Relaxed structures: Im-3m Ta(110) on Pm-3m BaSnO3(110)

6 cells of Ta(110) on 2 of BaSnO3(110), with [1-1-1] along [1-10]; the film is strained by +2.2% and +2.2% in the plane and −2.4% along its normal. The learned potential PET-MAD placed the film on the substrate, for up to three pairs of terminations. DFT then relaxed up to 6 Å on each side of the interface, with the rest of the substrate held and the rest of the film rigid, and the same atoms of each slab alone.

The interface (Ba14O42Sn14Ta30), relaxed in r2SCAN+rVV10:
100
Lattice="0 5.8312 0 -8.2465 0 0 0 0 44.8" pbc="T T F"
O -6.184 4.471 7.107
O -2.061 4.471 7.107
Ba -8.245 5.684 8.116
Ba -4.122 5.684 8.116
O -8.245 2.621 8.259
O -4.122 2.621 8.259
Sn -6.183 2.974 8.357
Sn -2.06 2.974 8.357
O -6.185 1.304 9.555
O -2.061 1.304 9.555
O -6.188 4.23 9.928
O -2.065 4.23 9.928
O -4.124 0.017 11.187
O -0.001 0.017 11.187
Ba -4.126 2.889 11.237
Ba -0.003 2.889 11.237
Sn -6.185 5.826 11.191
Sn -2.062 5.826 11.191
O -6.185 1.458 12.659
O -2.062 1.458 12.659
O -6.185 4.373 12.659
O -2.062 4.373 12.659
Ba -4.123 0 14.117
Ba 0 0 14.117
Sn -6.185 2.916 14.117
O -4.123 2.916 14.117
Sn -2.062 2.916 14.117
O 0 2.916 14.117
O -6.185 1.458 15.575
O -2.062 1.458 15.575
O -6.185 4.373 15.575
O -2.062 4.373 15.575
Sn -6.185 0 17.033
O -4.123 0 17.033
Sn -2.062 0 17.033
O 0 0 17.033
Ba -4.123 2.916 17.033
Ba 0 2.916 17.033
O -6.185 1.458 18.491
O -2.062 1.458 18.491
O -6.185 4.373 18.491
O -2.062 4.373 18.491
Ba -4.123 0 19.948
Ba 0 0 19.948
Sn -6.185 2.916 19.948
O -4.123 2.916 19.948
Sn -2.062 2.916 19.948
O 0 2.916 19.948
O -6.185 1.458 21.406
O -2.062 1.458 21.406
O -6.185 4.373 21.406
O -2.062 4.373 21.406
Ba -4.124 2.908 22.739
O -0.001 0.031 22.81
Sn -2.047 0 22.866
Ba 0.001 2.921 22.85
Sn -6.201 5.828 22.866
O -4.123 5.819 22.915
O -6.275 1.444 24.397
O -1.97 1.459 24.446
O -6.358 4.388 24.443
O -1.894 4.405 24.404
O -4.126 3.08 25.218
Ba -8.245 0.027 25.584
Ba -4.125 0.004 25.596
Sn -6.022 2.904 25.915
Sn -2.224 2.949 25.915
O -0.003 2.937 26.399
O -6.464 0.08 27.609
O -1.769 5.754 27.61
Ta -8.236 2.927 28.441
Ta -5.619 1.78 28.651
Ta -2.613 4.082 28.669
Ta -8.238 0.017 28.844
Ta -2.842 1.187 28.801
Ta -5.391 4.674 28.814
Ta -1.349 1.966 30.933
Ta -4.114 2.925 30.912
Ta -6.88 3.89 30.938
Ta -4.113 0.013 31.002
Ta -6.846 1.001 31.022
Ta -1.384 4.855 31.023
Ta -8.238 0.011 33.246
Ta -2.74 0.983 33.246
Ta -5.489 1.955 33.246
Ta -8.238 2.927 33.246
Ta -2.74 3.898 33.246
Ta -5.489 4.87 33.246
Ta -4.115 0.011 35.564
Ta -6.864 0.983 35.564
Ta -1.366 1.955 35.564
Ta -4.115 2.927 35.564
Ta -6.864 3.899 35.564
Ta -1.366 4.871 35.564
Ta -8.239 0.008 37.707
Ta -2.741 0.98 37.707
Ta -5.49 1.952 37.707
Ta -8.239 2.924 37.707
Ta -2.741 3.896 37.707
Ta -5.49 4.868 37.707

The strained slab of Im-3m Ta(110) alone (Ta30), relaxed in r2SCAN+rVV10:
30
Lattice="0 5.8312 0 -8.2465 0 0 0 0 22.4" pbc="T T F"
Ta -8.242 0.013 6.76
Ta -2.744 0.985 6.76
Ta -5.492 1.956 6.76
Ta -8.241 2.929 6.76
Ta -2.743 3.9 6.76
Ta -5.493 4.872 6.76
Ta -4.118 0.013 8.925
Ta -6.867 0.985 8.925
Ta -1.369 1.957 8.925
Ta -4.118 2.928 8.925
Ta -6.867 3.9 8.925
Ta -1.369 4.872 8.925
Ta -8.241 0.013 11.2
Ta -2.744 0.985 11.2
Ta -5.492 1.957 11.2
Ta -8.241 2.929 11.2
Ta -2.744 3.9 11.2
Ta -5.492 4.872 11.2
Ta -4.118 0.013 13.518
Ta -6.867 0.985 13.518
Ta -1.369 1.957 13.518
Ta -4.118 2.929 13.518
Ta -6.867 3.901 13.518
Ta -1.369 4.872 13.518
Ta -8.242 0.01 15.662
Ta -2.745 0.982 15.662
Ta -5.493 1.954 15.662
Ta -8.242 2.926 15.662
Ta -2.745 3.898 15.662
Ta -5.493 4.87 15.662
